Relaxed point defects in Zn2PN3 (Cmc21)

Each is one defect in a periodic cell, named by the atoms that it adds and removes. Nearby atoms may have rearranged, and its site needn't be the most stable one. Unless it was free, the lattice is the bulk crystal's, which may come from another functional.

One interstitial N atom (N49P16Zn32, charge +3), loosely relaxed in r2SCAN:
97
Lattice="9.3292 -5.4477 0 -9.3292 -5.4477 0 0 -5.4477 -9.8614" pbc="T T T"
Zn 3.179 -11.777 -9.85
Zn 6.226 -11.773 -9.855
Zn 1.536 -9.038 -9.839
N -3.17 -12.858 -8.393
N 5.134 -8.416 -8.252
N -0.016 -11.555 -8.226
N -4.651 -8.84 -8.188
N -0.008 -6.13 -8.212
N 3.322 -12.015 -7.86
N -7.996 -9.263 -7.881
N 1.329 -9.275 -7.857
N 8.004 -9.32 -7.877
N -1.332 -9.233 -7.87
N -3.327 -6.52 -7.862
N 3.115 -6.541 -7.816
N -3.589 -11.856 -7.668
Zn -1.195 -12.904 -7.352
Zn 1.565 -12.809 -7.394
Zn -6.242 -9.964 -7.364
P -0.023 -10.049 -7.442
Zn -3.082 -9.89 -7.372
P -4.654 -7.321 -7.429
Zn -1.548 -7.301 -7.382
P 0.026 -4.638 -7.444
Zn 6.287 -10.112 -7.3
Zn 1.36 -7.367 -7.334
Zn 2.893 -10.246 -7.247
P 4.335 -7.232 -7.185
N -0.01 -10.266 -5.749
N -4.657 -7.536 -5.732
N 0.008 -4.819 -5.742
N 4.549 -7.521 -5.628
N -1.358 -12.563 -5.423
N 1.331 -12.567 -5.413
N -6.015 -9.835 -5.39
N -3.326 -9.844 -5.394
N 3.296 -9.849 -5.379
N 5.99 -9.798 -5.368
N -1.359 -7.105 -5.383
N 1.328 -7.122 -5.361
P -0.004 -11.773 -4.985
P -4.669 -9.055 -4.977
P -0.012 -6.322 -4.965
Zn -3.082 -11.74 -4.868
P 4.628 -9.083 -4.921
Zn -7.797 -9.044 -4.895
Zn -1.536 -9.048 -4.924
Zn 1.511 -9.047 -4.877
Zn -6.223 -6.362 -4.899
Zn -3.124 -6.316 -4.904
Zn -1.527 -3.6 -4.891
Zn 3.011 -6.246 -4.773
N 0.003 -11.564 -3.293
N -4.661 -8.827 -3.277
N 0.015 -6.097 -3.273
N 4.631 -8.837 -3.246
N -1.336 -9.277 -2.944
N 1.352 -9.255 -2.909
N -6.016 -6.521 -2.936
N -3.306 -6.507 -2.903
N 6.014 -6.548 -2.916
N -1.321 -3.797 -2.921
N 1.374 -3.808 -2.905
N 3.323 -6.502 -2.837
P -4.672 -7.301 -2.564
Zn -3.099 -10.057 -2.485
P 0.009 -10.052 -2.523
Zn -7.801 -7.316 -2.462
Zn -1.48 -7.345 -2.543
P 4.667 -7.315 -2.484
P 0.02 -4.588 -2.509
Zn -3.118 -4.529 -2.489
Zn 3.108 -10.05 -2.418
Zn 1.541 -7.327 -2.425
Zn 7.805 -7.316 -2.445
Zn 3.135 -4.567 -2.392
N -4.655 -7.509 -0.858
N 0.025 -10.277 -0.822
N 4.691 -7.555 -0.79
N 0.028 -4.807 -0.809
N -1.253 -7.148 -0.545
Zn -3.01 -6.317 -0.452
N 6.068 -4.369 -0.48
N -1.34 -1.666 -0.466
N 1.349 -1.68 -0.466
N 1.4 -7.1 -0.433
N -5.987 -4.415 -0.427
N -3.292 -4.398 -0.442
N 3.379 -4.338 -0.287
P 4.751 -3.566 -0.152
P 0.045 -6.323 -0.08
P 0.007 -0.892 -0.065
Zn -1.457 -9.064 -0.022
Zn 1.557 -9.054 -0.01
Zn -6.233 -6.332 -0.015
P -4.646 -3.623 -0.039
Zn -1.512 -3.589 -0.005

One interstitial N atom (N49P16Zn32, charge -1), loosely relaxed in r2SCAN:
97
Lattice="9.3292 -5.4477 0 -9.3292 -5.4477 0 0 -5.4477 -9.8614" pbc="T T T"
Zn -1.482 -9.095 -9.854
Zn 1.475 -14.438 -9.844
Zn -6.202 -11.758 -9.836
P 0.001 -11.797 -9.847
Zn 6.204 -11.84 -9.837
Zn -3.268 -11.666 -9.823
Zn 3.117 -11.744 -9.846
Zn 1.569 -9.048 -9.805
Zn -1.576 -14.895 -9.742
N -0.998 -13.145 -9.489
N 0.133 -11.427 -8.178
N -4.679 -8.824 -8.201
N 4.685 -8.813 -8.202
N 0.074 -6.16 -8.194
N 3.324 -11.969 -7.842
N -3.327 -11.945 -7.846
N -8.026 -9.249 -7.847
N -1.314 -9.22 -7.842
N 1.393 -9.167 -7.794
N -3.318 -6.558 -7.846
N 3.333 -6.509 -7.843
N 7.917 -9.49 -7.694
Zn -1.541 -12.862 -7.534
Zn 1.512 -12.746 -7.392
Zn -6.221 -10.014 -7.398
Zn -3.083 -10.022 -7.372
P 0.051 -9.979 -7.43
Zn 3.131 -10.031 -7.37
P -4.672 -7.321 -7.438
Zn -1.512 -7.297 -7.365
P 4.676 -7.295 -7.436
P 0.003 -4.656 -7.397
Zn 6.119 -10.094 -7.315
Zn 1.58 -7.28 -7.33
N 0.023 -10.235 -5.72
N -4.652 -7.537 -5.734
N 4.682 -7.537 -5.733
N 0.093 -4.839 -5.692
N -1.316 -12.564 -5.464
N 1.37 -12.546 -5.39
N -5.98 -9.832 -5.404
N -3.288 -9.827 -5.372
N 3.337 -9.835 -5.374
N -1.308 -7.101 -5.361
N 6.02 -9.831 -5.339
N 1.383 -7.127 -5.338
P 0.012 -11.772 -5.008
P -4.643 -9.051 -4.978
P 4.675 -9.047 -4.957
Zn -3.081 -11.786 -4.94
Zn 3.14 -11.769 -4.906
Zn 1.557 -9.059 -4.896
Zn -7.757 -9.038 -4.926
Zn -1.506 -9.041 -4.889
Zn -3.104 -6.328 -4.919
P 0.047 -6.327 -4.931
Zn 3.156 -6.31 -4.916
Zn -1.493 -3.601 -4.942
N -0.01 -11.55 -3.293
N -4.652 -8.821 -3.275
N 4.663 -8.811 -3.26
N 0.039 -6.088 -3.249
N 1.383 -3.783 -2.954
N 1.356 -9.259 -2.907
N -1.33 -9.237 -2.874
N -6.005 -6.521 -2.911
N -3.33 -6.513 -2.945
N 3.345 -6.501 -2.934
N 6.036 -6.536 -2.93
N -1.308 -3.805 -2.929
P 0.015 -10.05 -2.5
Zn -3.118 -10.042 -2.46
Zn -7.783 -7.315 -2.458
P -4.656 -7.305 -2.517
Zn -1.534 -7.296 -2.48
Zn 1.557 -7.301 -2.453
P 4.674 -7.294 -2.515
Zn -3.093 -4.583 -2.453
P 0.052 -4.563 -2.477
Zn 3.134 -10.032 -2.43
Zn 7.814 -7.328 -2.444
Zn 3.131 -4.577 -2.432
N 0.046 -10.337 -0.817
N -4.646 -7.542 -0.812
N 4.641 -7.505 -0.808
N 0.127 -4.73 -0.795
N -1.489 -6.637 -0.633
N 1.381 -7.064 -0.504
N 5.97 -4.458 -0.472
N -3.333 -4.308 -0.471
N 1.395 -1.694 -0.466
N -6.03 -4.365 -0.44
N 3.328 -4.37 -0.444
N -1.315 -1.687 -0.443
P -4.687 -3.57 -0.05
P 4.676 -3.608 -0.043
P 0.054 -0.932 -0.044

One interstitial N atom (N49P16Zn32, charge -3), loosely relaxed in r2SCAN:
97
Lattice="9.3292 -5.4477 0 -9.3292 -5.4477 0 0 -5.4477 -9.8614" pbc="T T T"
Zn 3.122 -11.776 -9.86
Zn -3.195 -11.699 -9.858
Zn -1.744 -14.265 -9.844
Zn -6.303 -11.741 -9.812
Zn 6.375 -11.646 -9.783
Zn 1.482 -9.031 -9.793
P -0.045 -6.189 -9.846
N 8.416 -10.327 -9.203
N -0.008 -11.543 -8.226
N -4.654 -8.821 -8.2
N 4.63 -8.803 -8.204
N 0.153 -6.357 -8.004
N 3.318 -12.001 -7.863
N -3.339 -11.941 -7.864
N -8.07 -9.284 -7.938
N -1.341 -9.262 -7.863
N 1.373 -9.304 -7.816
N -3.303 -6.527 -7.818
N 3.333 -6.501 -7.813
P -0.19 -4.659 -7.708
Zn 1.5 -12.842 -7.431
Zn -1.548 -12.661 -7.37
Zn 3.146 -10.076 -7.381
Zn -6.32 -10.023 -7.385
Zn -3.131 -10.01 -7.372
P 0.005 -10.04 -7.447
P -4.654 -7.313 -7.444
P 4.662 -7.293 -7.431
Zn 6.184 -10.033 -7.342
Zn 1.613 -7.365 -7.295
Zn -1.474 -7.316 -7.331
N 7.887 -9.116 -7.242
N 0 -10.255 -5.762
N 4.687 -7.551 -5.732
N -4.663 -7.531 -5.734
N 0.097 -4.87 -5.655
N 1.332 -12.572 -5.458
N -1.378 -12.477 -5.362
N -6.002 -9.823 -5.388
N -3.312 -9.815 -5.371
N 3.326 -9.849 -5.4
N 5.97 -9.889 -5.3
N -1.302 -7.142 -5.316
N 1.401 -7.139 -5.303
Zn 7.859 -9.085 -5.121
P 0 -11.773 -5.013
Zn 1.549 -9.063 -5.02
P 4.661 -9.071 -4.954
P -4.667 -9.038 -4.974
Zn -3.138 -11.761 -4.894
Zn 3.091 -11.785 -4.92
Zn -1.507 -9.066 -4.872
Zn -3.084 -6.349 -4.894
P 0.058 -6.314 -4.946
Zn 3.141 -6.306 -4.896
Zn 1.484 -3.625 -4.943
N 0.073 -11.537 -3.369
N -4.664 -8.809 -3.268
N 4.653 -8.794 -3.257
N 0.02 -6.107 -3.217
N 1.406 -9.165 -3.088
N -1.332 -3.796 -2.979
N -1.274 -9.283 -2.871
N -6.022 -6.511 -2.934
N -3.319 -6.528 -2.887
N 3.347 -6.477 -2.896
N 6.026 -6.516 -2.916
N 1.347 -3.767 -2.917
P 0.155 -10.045 -2.574
P -4.684 -7.29 -2.507
Zn -1.505 -7.325 -2.477
Zn 1.556 -7.295 -2.481
P 4.679 -7.283 -2.491
Zn 7.853 -7.3 -2.507
Zn -3.096 -4.558 -2.486
P 0.002 -4.565 -2.527
Zn -3.075 -10.04 -2.435
Zn 3.09 -10.016 -2.437
Zn 3.106 -4.549 -2.44
Zn -7.82 -7.271 -2.336
N 0.575 -10.46 -1.12
N -4.725 -7.501 -0.801
N 4.666 -7.506 -0.797
N -0.004 -4.79 -0.813
N 1.319 -7.097 -0.479
N -1.398 -7.007 -0.476
N -5.967 -4.372 -0.456
N -3.287 -4.331 -0.472
N 5.902 -4.333 -0.492
N -1.316 -1.657 -0.549
N 3.247 -4.371 -0.435
N 1.318 -1.723 -0.354
P -0.01 -6.292 -0.067
P -4.642 -3.572 -0.054
P 4.582 -3.571 -0.051
Zn 1.501 -9.063 -0.043
Zn -1.506 -3.525 -0.001

One interstitial N atom (N49P16Zn32, charge +2, atomic moments summing to 0.7 μB), loosely relaxed in r2SCAN:
97
Lattice="9.3292 -5.4477 0 -9.3292 -5.4477 0 0 -5.4477 -9.8614" pbc="T T T"
Zn -1.519 -9.026 -9.856
Zn 6.185 -11.753 -9.849
Zn 1.529 -9.028 -9.833
N -7.372 -9.4 -8.259
N -0.026 -11.513 -8.197
N -4.61 -8.803 -8.235
N 4.639 -8.827 -8.21
N -0.007 -6.05 -8.176
N -3.344 -11.964 -7.865
N 3.33 -11.95 -7.87
N -1.346 -9.223 -7.855
N 3.312 -6.559 -7.868
N -3.328 -6.514 -7.853
N 1.335 -9.222 -7.837
N 7.826 -9.24 -7.841
N 0.999 -14.469 -7.631
Zn -1.575 -12.717 -7.373
Zn -3.067 -10.046 -7.378
P -0.011 -9.996 -7.426
Zn 3.114 -9.999 -7.373
Zn 6.058 -10.049 -7.362
P -4.667 -7.299 -7.445
P 4.663 -7.332 -7.444
Zn 1.538 -12.439 -7.312
Zn -5.767 -10.169 -7.317
Zn -1.598 -7.34 -7.347
Zn 1.532 -7.293 -7.347
P -0.329 -4.691 -7.326
N -0.014 -10.237 -5.721
N -4.683 -7.528 -5.746
N 4.65 -7.533 -5.744
N -0.104 -4.824 -5.703
N -1.361 -12.54 -5.39
N 1.329 -12.535 -5.361
N -6.036 -9.814 -5.406
N -3.352 -9.831 -5.397
N 3.297 -9.823 -5.373
N 5.984 -9.829 -5.377
N -1.38 -7.124 -5.365
N 1.316 -7.087 -5.36
P -0.027 -11.751 -4.96
P -4.68 -9.029 -4.968
P 4.645 -9.036 -4.969
Zn -3.149 -11.763 -4.91
Zn 3.13 -11.763 -4.903
Zn -1.576 -9.055 -4.895
Zn -7.797 -9.013 -4.891
Zn 1.525 -9.031 -4.89
Zn 7.714 -8.989 -4.854
P -0.044 -6.351 -4.934
Zn -3.15 -6.314 -4.896
Zn 3.109 -6.314 -4.899
N -0.02 -11.53 -3.262
N -4.683 -8.82 -3.277
N 4.656 -8.807 -3.276
N -0.037 -6.092 -3.252
N -1.37 -9.238 -2.912
N 1.333 -9.229 -2.866
N -6.036 -6.544 -2.924
N -3.342 -6.517 -2.914
N 3.315 -6.504 -2.921
N 6.004 -6.516 -2.928
N -1.36 -3.78 -2.896
N 1.325 -3.793 -2.926
Zn 3.166 -10.057 -2.543
Zn -3.154 -10.036 -2.456
P -0.034 -10.024 -2.511
P -4.682 -7.308 -2.51
P 4.659 -7.293 -2.518
Zn 1.522 -7.24 -2.487
Zn -3.133 -4.586 -2.452
P -0.02 -4.571 -2.5
Zn -7.812 -7.306 -2.424
Zn -1.575 -7.31 -2.426
Zn 7.77 -7.296 -2.424
Zn 3.109 -4.572 -2.445
N -0.017 -10.229 -0.788
N -4.675 -7.534 -0.811
N 4.666 -7.525 -0.818
N -0.002 -4.803 -0.802
Zn 1.641 -9.034 -0.455
N -5.922 -4.421 -0.547
N -3.283 -4.376 -0.46
N 3.295 -4.371 -0.458
N 5.984 -4.383 -0.467
N -1.351 -7.11 -0.434
N 1.344 -7.093 -0.447
N -1.359 -1.632 -0.431
N 1.328 -1.633 -0.423
P -4.621 -3.589 -0.08
P 4.644 -3.597 -0.059
Zn -1.582 -9.039 -0.008
Zn -6.2 -6.323 0
Zn -3.139 -6.318 0.001
P -0.009 -6.316 -0.049
Zn 3.133 -6.305 -0.003
P -0.017 -0.852 -0.042

One interstitial N atom (N49P16Zn32, charge -2, atomic moments summing to 0.8 μB), loosely relaxed in r2SCAN:
97
Lattice="9.3292 -5.4477 0 -9.3292 -5.4477 0 0 -5.4477 -9.8614" pbc="T T T"
Zn -3.199 -11.688 -9.851
Zn -6.289 -11.748 -9.815
Zn 6.25 -11.729 -9.832
Zn 1.487 -9.041 -9.792
P -0.035 -6.197 -9.835
N -0.682 -15.591 -9.277
N -0.013 -11.551 -8.222
N -4.653 -8.828 -8.198
N 4.629 -8.813 -8.2
N 0.089 -6.319 -8.017
N -3.339 -11.954 -7.861
N 3.322 -11.996 -7.866
N -7.993 -9.264 -7.874
N -1.346 -9.26 -7.866
N 1.361 -9.302 -7.813
N -3.31 -6.536 -7.836
N 3.323 -6.514 -7.816
P -0.087 -4.63 -7.624
Zn 1.523 -12.806 -7.413
Zn -1.552 -12.706 -7.388
Zn 3.136 -10.074 -7.377
Zn -6.253 -10.032 -7.364
Zn -3.125 -10.022 -7.367
P -0.007 -10.045 -7.447
P -4.659 -7.319 -7.442
P 4.656 -7.302 -7.43
Zn 6.141 -10.062 -7.337
N 7.875 -9.194 -7.322
Zn 1.579 -7.357 -7.321
Zn -1.509 -7.326 -7.328
N -0.014 -10.265 -5.761
N 4.682 -7.551 -5.731
N -4.659 -7.534 -5.733
N 0.106 -4.856 -5.695
N 1.34 -12.565 -5.44
N -1.366 -12.519 -5.387
N 3.327 -9.851 -5.398
N -5.989 -9.831 -5.369
N -3.301 -9.822 -5.365
N 5.975 -9.882 -5.311
N -1.31 -7.129 -5.323
N 1.393 -7.136 -5.325
Zn 7.847 -9.091 -5.096
P -0.002 -11.783 -5.014
Zn 1.548 -9.064 -5.026
P 4.66 -9.068 -4.955
P -4.655 -9.043 -4.966
P 0.055 -6.314 -4.962
Zn -3.125 -11.774 -4.902
Zn 3.1 -11.783 -4.907
Zn -1.509 -9.058 -4.873
Zn -3.097 -6.346 -4.89
Zn 3.14 -6.316 -4.899
Zn 1.512 -3.616 -4.937
N 0.045 -11.538 -3.362
N -4.655 -8.81 -3.26
N 4.652 -8.798 -3.259
N 0.021 -6.09 -3.24
N 1.4 -9.179 -3.089
N -1.332 -3.784 -2.978
N -1.285 -9.268 -2.857
N -6.025 -6.516 -2.92
N -3.324 -6.521 -2.887
N 3.338 -6.485 -2.898
N 6.024 -6.519 -2.916
N 1.349 -3.762 -2.917
P 0.132 -10.038 -2.591
P -4.681 -7.292 -2.5
Zn -1.509 -7.302 -2.482
Zn 1.548 -7.3 -2.484
P 4.673 -7.286 -2.501
Zn 7.846 -7.293 -2.48
Zn -3.098 -4.556 -2.481
P 0.004 -4.557 -2.527
Zn -3.09 -10.038 -2.442
Zn 3.099 -10.015 -2.443
Zn 3.108 -4.554 -2.445
Zn -7.819 -7.276 -2.333
N 0.57 -10.46 -1.118
N -4.712 -7.513 -0.795
N 4.662 -7.505 -0.797
N -0.004 -4.785 -0.815
N 1.306 -7.105 -0.483
N -1.408 -6.995 -0.48
N -5.969 -4.376 -0.458
N 5.909 -4.368 -0.472
N -3.286 -4.323 -0.472
N -1.344 -1.603 -0.507
N 3.252 -4.377 -0.439
N 1.313 -1.722 -0.339
P -0.019 -6.292 -0.066
P -4.645 -3.578 -0.051
Zn 1.52 -9.052 -0.006
Zn -1.802 -8.804 -0.019
Zn 3.101 -6.33 0.001
P 4.586 -3.583 -0.045
Zn -1.505 -3.511 0

One interstitial Zn atom (N48P16Zn33, charge +2), loosely relaxed in r2SCAN:
97
Lattice="9.3292 -5.4477 0 -9.3292 -5.4477 0 0 -5.4477 -9.8614" pbc="T T T"
Zn 1.556 -14.487 -9.814
Zn 3.089 -11.79 -9.838
Zn 6.197 -11.758 -9.833
Zn -6.236 -11.743 -9.824
Zn 1.502 -9.064 -9.821
Zn -1.53 -9.004 -9.827
Zn -2.562 -13.732 -8.846
N 0 -11.535 -8.184
N -4.673 -8.831 -8.192
N 4.662 -8.816 -8.206
N -0.025 -6.073 -8.19
N -3.302 -12.024 -7.878
N 3.324 -11.976 -7.851
N -3.316 -6.555 -7.853
N -8.012 -9.232 -7.841
N -1.342 -9.241 -7.834
N 1.355 -9.24 -7.828
N 3.313 -6.501 -7.833
N 7.945 -9.217 -7.667
Zn 1.561 -12.762 -7.365
Zn 3.114 -10.06 -7.355
Zn -6.227 -10.012 -7.365
Zn -3.118 -10.033 -7.38
P 0.007 -10.011 -7.42
P -4.67 -7.323 -7.432
Zn 1.524 -7.295 -7.369
P 4.625 -7.3 -7.409
P -0.015 -4.57 -7.412
Zn -1.53 -7.314 -7.35
Zn -1.367 -12.621 -7.168
Zn 6.197 -10.182 -7.213
N 0.002 -10.252 -5.713
N -4.661 -7.532 -5.73
N 4.668 -7.529 -5.727
N 0.014 -4.813 -5.711
N 1.351 -12.557 -5.386
N -6.016 -9.825 -5.378
N -3.32 -9.84 -5.376
N 3.328 -9.829 -5.382
N 1.347 -7.105 -5.379
N -1.344 -12.537 -5.262
N 6.01 -9.833 -5.304
N -1.349 -7.108 -5.348
P -4.671 -9.046 -4.981
P 0.009 -6.321 -4.966
P 0.032 -11.764 -4.941
Zn 3.125 -11.765 -4.909
Zn -7.794 -9.041 -4.891
Zn -1.539 -9.05 -4.906
Zn 1.559 -9.03 -4.935
P 4.658 -9.042 -4.949
Zn -3.141 -6.338 -4.878
Zn 3.114 -6.307 -4.901
Zn 6.181 -6.321 -4.877
Zn -1.52 -3.609 -4.888
N 0.054 -11.553 -3.259
N -4.668 -8.812 -3.27
N 4.649 -8.799 -3.255
N 0.007 -6.09 -3.256
N 1.391 -9.228 -2.948
N -6.025 -6.515 -2.921
N -3.338 -6.504 -2.879
N 3.312 -6.506 -2.913
N 6.005 -6.522 -2.888
N -1.346 -3.792 -2.896
N 1.338 -3.795 -2.897
N -1.302 -9.263 -2.85
P 0.104 -10.065 -2.543
Zn -3.196 -10.047 -2.528
P -4.69 -7.297 -2.513
P 4.646 -7.292 -2.491
Zn -1.533 -7.219 -2.544
P -0.006 -4.575 -2.492
Zn 3.101 -4.585 -2.464
Zn -3.139 -4.536 -2.473
Zn 3.15 -10.027 -2.441
Zn -7.772 -7.329 -2.407
Zn 1.543 -7.299 -2.445
Zn 7.795 -7.306 -2.438
N 0.122 -10.289 -0.832
N -4.715 -7.525 -0.804
N 4.637 -7.5 -0.785
N -0.032 -4.824 -0.786
Zn -1.426 -9.12 -0.741
N 1.296 -7.125 -0.452
N 3.276 -4.407 -0.46
N -3.313 -4.296 -0.47
N -1.348 -1.62 -0.451
N -1.412 -7.108 -0.429
N -6.007 -4.375 -0.449
N 5.991 -4.331 -0.439
N 1.345 -1.69 -0.411
Zn -3.227 -6.172 -0.096
P 4.578 -3.595 -0.071
P -0.024 -6.326 -0.024
P -4.68 -3.567 -0.038
P 0.013 -0.883 -0.025

One interstitial Zn atom (N48P16Zn33, charge +1, atomic moments summing to 0.7 μB), loosely relaxed in r2SCAN:
97
Lattice="9.3292 -5.4477 0 -9.3292 -5.4477 0 0 -5.4477 -9.8614" pbc="T T T"
Zn 1.534 -14.479 -9.818
Zn -6.219 -11.758 -9.827
Zn 3.127 -11.773 -9.839
Zn 6.187 -11.788 -9.84
Zn -1.534 -9.02 -9.832
Zn 1.51 -9.02 -9.805
Zn -2.529 -13.768 -8.778
N 0.014 -11.515 -8.2
N -4.676 -8.832 -8.198
N 4.655 -8.82 -8.215
N -0.032 -6.059 -8.179
N -3.312 -6.565 -7.852
N -3.317 -11.982 -7.815
N 3.329 -11.97 -7.847
N -8.008 -9.226 -7.838
N -1.346 -9.235 -7.831
N 1.349 -9.221 -7.814
N 3.308 -6.507 -7.833
N 7.954 -9.209 -7.52
Zn 1.556 -12.748 -7.379
Zn -6.223 -10.016 -7.378
Zn -3.128 -10.016 -7.372
P 0.007 -10.002 -7.422
Zn 3.119 -10.041 -7.373
P -4.672 -7.325 -7.437
Zn 1.524 -7.286 -7.361
P 4.626 -7.298 -7.406
P -0.002 -4.564 -7.376
Zn -1.521 -7.306 -7.344
Zn -1.366 -12.578 -7.176
Zn 6.189 -10.188 -7.215
N -0.002 -10.246 -5.712
N -4.663 -7.535 -5.737
N 4.653 -7.544 -5.721
N 0.067 -4.824 -5.682
N 1.347 -12.548 -5.391
N -6.011 -9.833 -5.393
N -3.316 -9.83 -5.365
N 3.318 -9.842 -5.386
N 1.36 -7.123 -5.367
N -1.341 -12.527 -5.26
N 5.999 -9.843 -5.3
N -1.332 -7.099 -5.341
P -4.675 -9.046 -4.985
P 0.03 -11.756 -4.935
Zn 3.125 -11.77 -4.916
P 4.646 -9.056 -4.947
Zn -7.775 -9.028 -4.892
Zn -1.537 -9.041 -4.895
Zn 1.556 -9.043 -4.923
Zn -3.137 -6.345 -4.882
P 0.034 -6.322 -4.949
Zn 3.121 -6.31 -4.896
Zn 6.174 -6.328 -4.905
Zn -1.519 -3.611 -4.915
N 0.052 -11.542 -3.25
N -4.691 -8.813 -3.287
N 4.637 -8.822 -3.253
N 0.033 -6.082 -3.251
N -1.327 -9.259 -2.855
N 1.374 -9.227 -2.932
N 6.01 -6.562 -2.922
N -6.03 -6.511 -2.932
N -3.346 -6.519 -2.9
N 3.322 -6.509 -2.911
N -1.342 -3.798 -2.908
N 1.35 -3.775 -2.912
Zn -3.223 -10.077 -2.569
P 0.072 -10.05 -2.525
P -4.699 -7.305 -2.519
P 4.651 -7.312 -2.499
Zn -1.525 -7.207 -2.546
Zn -3.132 -4.563 -2.462
P 0.011 -4.557 -2.497
Zn 3.136 -10.033 -2.434
Zn -7.773 -7.315 -2.401
Zn 1.551 -7.299 -2.433
Zn 7.798 -7.311 -2.44
Zn 3.102 -4.587 -2.441
N 0.073 -10.267 -0.822
N -4.741 -7.545 -0.829
N 4.644 -7.533 -0.799
N 0.025 -4.761 -0.792
Zn -1.542 -9.102 -0.726
N 5.88 -4.47 -0.557
N -1.328 -7.015 -0.534
N -3.319 -4.348 -0.458
N 1.349 -7.1 -0.443
N -6.018 -4.384 -0.442
N 3.236 -4.391 -0.442
N 1.339 -1.652 -0.412
N -1.347 -1.631 -0.446
Zn -3.173 -6.251 -0.068
P 0.023 -6.282 -0.062
P 4.583 -3.615 -0.093
P -4.678 -3.592 -0.043
P -0.002 -0.863 -0.02

One interstitial P atom (N48P17Zn32, charge +5), loosely relaxed in r2SCAN:
97
Lattice="9.3292 -5.4477 0 -9.3292 -5.4477 0 0 -5.4477 -9.8614" pbc="T T T"
Zn 1.546 -14.522 -9.849
P -0.031 -11.786 -9.777
Zn -1.543 -9.008 -9.816
Zn 1.513 -9.038 -9.81
P -2.43 -13.422 -8.58
N 5.24 -8.664 -8.404
N -4.677 -8.857 -8.197
N -0.112 -6 -8.197
N 0.065 -11.49 -8.124
N 3.32 -12.01 -7.884
N -8.054 -9.2 -7.866
N -3.322 -6.575 -7.883
N 3.454 -6.545 -7.89
N -3.082 -12.073 -7.784
N -1.313 -9.21 -7.816
N 1.371 -9.187 -7.817
N 7.821 -9.059 -7.759
Zn -6.241 -10.017 -7.392
Zn -3.085 -9.965 -7.415
P 0.032 -9.952 -7.38
P -4.669 -7.346 -7.447
P 4.735 -7.277 -7.361
Zn 1.571 -7.247 -7.394
P -0.039 -4.529 -7.44
Zn 1.616 -12.799 -7.306
Zn 2.938 -10.216 -7.279
Zn -1.538 -7.293 -7.347
Zn 6.109 -10.24 -7.219
Zn -1.109 -12.481 -6.96
N -0.087 -4.758 -5.766
N 0.025 -10.231 -5.678
N -4.669 -7.535 -5.748
N 4.695 -7.525 -5.726
N -3.35 -9.862 -5.42
N -6.058 -9.824 -5.415
N 3.315 -9.808 -5.411
N 1.337 -7.039 -5.433
N 1.364 -12.55 -5.347
N 6.005 -9.827 -5.33
N -1.371 -7.107 -5.325
N -1.318 -12.522 -5.132
P -4.701 -9.059 -5.017
Zn -1.558 -9.093 -4.966
P 4.65 -9.044 -4.957
P -0.011 -6.286 -5.004
Zn 3.135 -11.755 -4.891
P 0.073 -11.737 -4.853
Zn 1.559 -8.96 -4.904
Zn -3.183 -6.324 -4.901
Zn 3.096 -6.28 -4.873
Zn 6.188 -6.309 -4.852
Zn -1.554 -3.595 -4.836
Zn 1.527 -3.584 -4.827
N -4.687 -8.83 -3.317
N 4.615 -8.815 -3.275
N -0.004 -6.092 -3.282
N 0.088 -11.527 -3.198
N -1.322 -9.265 -2.861
N 1.383 -9.198 -2.931
Zn -1.564 -7.311 -2.907
N 5.997 -6.577 -2.903
N -6.034 -6.52 -2.928
N -3.339 -6.502 -2.852
N 3.296 -6.502 -2.897
N -1.356 -3.799 -2.875
N 1.318 -3.819 -2.818
Zn -3.215 -10.099 -2.623
P -4.712 -7.33 -2.563
P 0.097 -10.03 -2.512
P 4.629 -7.311 -2.496
P -0.043 -4.609 -2.47
Zn -3.158 -4.48 -2.507
Zn 3.128 -10.031 -2.444
Zn -7.778 -7.335 -2.367
Zn 1.519 -7.28 -2.44
Zn 7.798 -7.308 -2.426
Zn 3.093 -4.596 -2.417
N -4.7 -7.578 -0.873
N 0.072 -10.264 -0.815
Zn -1.574 -9.181 -0.765
N 4.604 -7.535 -0.796
N -0.155 -4.923 -0.76
N 5.98 -4.477 -0.595
Zn -3.254 -6.204 -0.499
N -3.316 -4.317 -0.464
N -1.347 -1.644 -0.45
N 1.202 -7.172 -0.441
N -6.018 -4.41 -0.446
N 1.339 -1.666 -0.363
N 3.301 -4.395 -0.338
P 4.686 -3.646 -0.179
N -1.581 -7.289 -0.014
Zn 3.075 -6.372 -0.003
Zn 6.182 -6.379 -0.011
Zn -6.207 -6.331 -0.009
P -4.695 -3.596 -0.046
P -0.016 -0.866 -0.03
